Relaxed crystal structures

HgGaSbTe (Pmn21), relaxed in r2SCAN:
{"group": "Pmn2_1", "cell": {"a": 4.426, "b": 9.045, "c": 6.367}, "sites": [["Ga", "2a", 0, 0.1203, 0], ["Hg", "2a", 0, 0.6668, 1.0193], ["Sb", "2a", 0, 0.893, 0.7349], ["Te", "2a", 0, 0.3758, 0.7965]]}
